Relaxed structures: β-AlIn0.25Ga0.75O3/β-Al1.5In0.5O3 on β-Ga2O3(010)

Each layer is strained to the substrate's lattice, and an alloy is one ordered cell. In a superlattice, the layers' middles were held while the interfaces relaxed.

A superlattice of the two layers (Al36Ga10In10O84), relaxed in r2SCAN:
140
Lattice="5.809 0 0 -2.9251 11.8998 0 0 0 21.2029" pbc="T T T"
Al 4.332 0.986 0.034
O 0.144 1.731 0.017
O 2.73 1.858 0.011
In 2.958 4.041 0.019
O 0.091 9.881 0.013
O 2.701 10.065 0.012
Al -1.484 10.811 0.014
O 0.105 5.987 0.117
O 2.839 6.175 0.051
O -1.329 7.95 1.329
O 1.402 8.164 1.406
O 4.301 0.062 1.539
Al 1.306 1.73 1.529
O 1.407 3.74 1.521
O 4.358 3.997 1.54
Al 0.033 4.886 1.529
Al 2.91 7.183 1.489
Al 1.541 10.113 1.526
O -1.44 11.768 1.513
Al 4.334 1.002 3.048
O 0.155 1.732 3.047
O 2.732 1.869 3.031
In 2.924 4.064 3.039
O 2.847 6.261 3.021
In -0.058 7.869 2.998
O 0.148 10.029 3.046
O 2.73 10.108 3.042
Al -1.465 10.884 3.05
O 0.114 5.728 3.09
O 4.317 0.108 4.579
Al 1.305 1.728 4.579
O 1.409 3.698 4.579
O 4.307 3.95 4.579
Al 0.005 4.781 4.579
Al 2.879 7.119 4.579
O -1.423 7.95 4.579
O 1.475 8.202 4.579
Al 1.579 10.171 4.579
O -1.433 11.792 4.579
Al 4.338 1.009 6.105
O 0.153 1.749 6.105
O 2.728 1.858 6.105
In 2.916 4.031 6.105
O 0.086 5.696 6.105
O 2.798 6.204 6.105
In -0.032 7.869 6.105
O 0.156 10.042 6.105
O 2.731 10.15 6.105
Al -1.454 10.89 6.105
O 4.317 0.092 7.623
Al 1.308 1.727 7.635
O 1.414 3.694 7.632
O 4.308 3.937 7.631
Al 0.006 4.771 7.605
Al 2.876 7.143 7.631
O -1.428 7.984 7.639
O 1.456 8.2 7.644
Al 1.572 10.147 7.623
O -1.439 11.785 7.638
Al 4.331 1.005 9.136
O 0.111 5.764 9.055
O 0.151 1.736 9.152
O 2.725 1.86 9.161
In 2.921 4.07 9.154
O 2.856 6.267 9.183
In -0.074 7.879 9.213
O 0.144 10.021 9.159
O 2.733 10.078 9.159
Al -1.47 10.869 9.156
O 4.298 0.028 10.609
Al 1.313 1.724 10.658
O 1.446 3.715 10.669
O 4.328 3.91 10.664
Ga 0.021 4.897 10.681
Al 2.903 7.189 10.712
Al 1.542 10.099 10.668
O -1.448 11.764 10.688
O 1.393 8.159 10.802
O -1.337 7.953 10.883
O 0.096 6.032 12.147
O 2.839 6.174 12.145
Ga 4.33 0.998 12.164
O 0.185 1.768 12.181
O 2.674 1.872 12.2
In 2.944 4.047 12.19
Al -0.051 7.963 12.239
O 0.088 9.884 12.188
O 2.696 10.062 12.188
Al -1.488 10.809 12.186
Al 1.314 1.719 13.688
O 1.437 3.767 13.691
O 4.37 3.964 13.684
Ga 0.041 4.998 13.683
Ga 2.932 7.213 13.669
O -1.206 7.959 13.714
O 1.295 8.137 13.69
Al 1.505 10.048 13.683
O -1.461 11.739 13.698
O 1.345 11.863 13.679
Ga 4.322 0.988 15.192
O 0.179 1.755 15.192
O 2.671 1.874 15.192
In 2.954 4.066 15.192
O 0.1 6.059 15.192
O 2.876 6.192 15.192
Al -0.052 7.95 15.192
O 0.089 9.864 15.192
O 2.702 9.983 15.192
Al -1.498 10.78 15.192
Al 1.312 1.721 16.695
O 1.44 3.762 16.695
O 4.373 3.947 16.695
Ga 0.039 4.992 16.695
Ga 2.934 7.241 16.695
O -1.203 7.98 16.695
O 1.291 8.137 16.695
Al 1.5 10.029 16.695
O -1.465 11.732 16.695
O 1.348 11.846 16.695
Ga 4.321 0.977 18.219
O 0.178 1.749 18.205
O 2.674 1.876 18.198
In 2.956 4.06 18.204
O 0.114 6.05 18.214
O 2.874 6.191 18.204
Al -0.047 7.947 18.194
O 0.086 9.868 18.214
O 2.692 10.008 18.215
Al -1.5 10.792 18.204
Al 1.304 1.723 19.72
O 1.441 3.753 19.721
O 4.371 3.977 19.713
Ga 0.05 5.004 19.74
Ga 2.936 7.21 19.729
O -1.191 7.936 19.691
O 1.301 8.137 19.715
Al 1.498 10.061 19.725
O -1.453 11.745 19.704
O 1.348 11.896 19.774
Al -0.041 7.945 21.172
